Relaxed surfaces of B2SSe (R3m)

Miller indices refer to the conventional cell with roughly a = 3.1 Å, c = 21.0 Å. A slab's termination, or an adsorbate's site, needn't be the most stable one. Unless it was free, the lattice is the bulk crystal's, which may come from another functional.

A (0001) slab (4 B, 2 S and 2 Se atoms), relaxed in r2SCAN+rVV10 with the first 4 atoms held:
8
Lattice="3.1563 0 0 -1.5782 2.7335 0 0 0 24.2826" pbc="T T F"
B 0 1.822 9.577
S 1.578 0.911 10.394
Se 0 1.822 13.888
B 1.578 0.911 14.828
Se 0 0 6.952
B 0 1.822 7.889
B 1.578 0.911 16.516
S 0 0 17.331

A (11-20) slab (14 B, 7 S and 7 Se atoms), relaxed in r2SCAN+rVV10:
28
Lattice="5.4669 0 0 1.8223 6.9385 0 0 0 23.369" pbc="T T F"
Se 5.401 5.346 6.612
S 1.807 1.694 7.059
B 7.021 6.238 7.138
B 0.243 0.844 7.35
Se 2.74 5.124 8.386
B 4.584 6.072 8.42
B 2.726 0.817 8.549
S 4.543 1.67 8.618
Se 5.47 5.064 10.033
B 1.821 6.004 10.091
B 5.499 0.765 10.152
S 1.846 1.562 10.156
B 2.742 0.723 11.684
S 4.572 1.56 11.684
Se 2.741 5.046 11.684
B 4.581 5.972 11.684
B 5.499 0.765 13.217
S 1.846 1.562 13.213
Se 5.47 5.064 13.336
B 1.821 6.004 13.278
B 2.726 0.817 14.82
S 4.543 1.67 14.751
B 4.584 6.072 14.949
Se 2.74 5.124 14.983
B 0.243 0.844 16.019
B 7.021 6.238 16.231
S 1.807 1.694 16.31
Se 5.401 5.346 16.757

A (0 1 -1 14) slab (16 B, 8 S and 8 Se atoms), relaxed in r2SCAN+rVV10 with the first 12 atoms held:
32
Lattice="3.1563 0 0 0 14.521 0 0 0 26.939" pbc="T T F"
B 0 9.419 12.129
S 1.578 0.097 12.152
Se 0 7.37 12.174
B 1.578 12.627 12.305
B 1.578 7.018 13.435
Se 1.578 4.968 13.481
S 0 12.217 13.458
B 0 10.226 13.611
B 0 4.617 14.741
Se 0 2.567 14.787
S 1.578 9.816 14.765
B 1.578 7.824 14.917
Se 0 4.561 7.681
Se 1.578 0.559 8.446
B 1.578 3.701 8.45
B 1.578 2.42 9.535
Se 0 12.256 9.497
B 0 14.308 9.526
S 0 2.383 10.707
B 1.578 11.869 10.785
Se 1.578 9.8 10.853
B 0 0.478 11.056
B 1.578 2.303 16.063
S 0 7.45 16.053
B 0 5.487 16.2
Se 1.578 0.376 16.811
S 1.578 5.151 17.362
B 1.578 3.228 17.474
B 0 0.765 18.086
S 0 2.681 18.552
B 0 14.347 19.488
S 1.578 13.81 20.355

A (0 1 -1 11) slab (14 B, 7 S and 7 Se atoms), relaxed in r2SCAN+rVV10 with the first 14 atoms held:
28
Lattice="3.1563 0 0 1.5782 12.19 0 0 0 27.1042" pbc="T T F"
B 3.156 1.421 11.184
B 3.156 10.403 11.353
Se 3.156 8.37 11.618
S 1.578 1.137 12.375
B 3.156 11.364 12.74
B 1.578 8.156 12.909
Se 1.578 6.123 13.173
S 1.578 11.08 13.931
B 1.578 9.116 14.296
B 3.156 5.908 14.465
Se 3.156 3.875 14.729
S 3.156 8.832 15.487
B 3.156 6.869 15.852
B 1.578 3.661 16.02
Se 3.156 4.984 7.3
B 1.578 4.242 8.183
Se 1.578 1.134 8.604
B 1.578 3.125 9.436
B 3.156 0.51 9.779
Se 1.578 10.66 10.019
S 3.156 3.252 10.606
Se 1.578 1.82 16.928
S 1.578 6.637 17.033
B 1.578 4.722 17.334
B 3.156 2.327 18.164
S 3.156 4.279 18.459
B 3.156 1.512 19.641
S 1.578 1.05 20.55
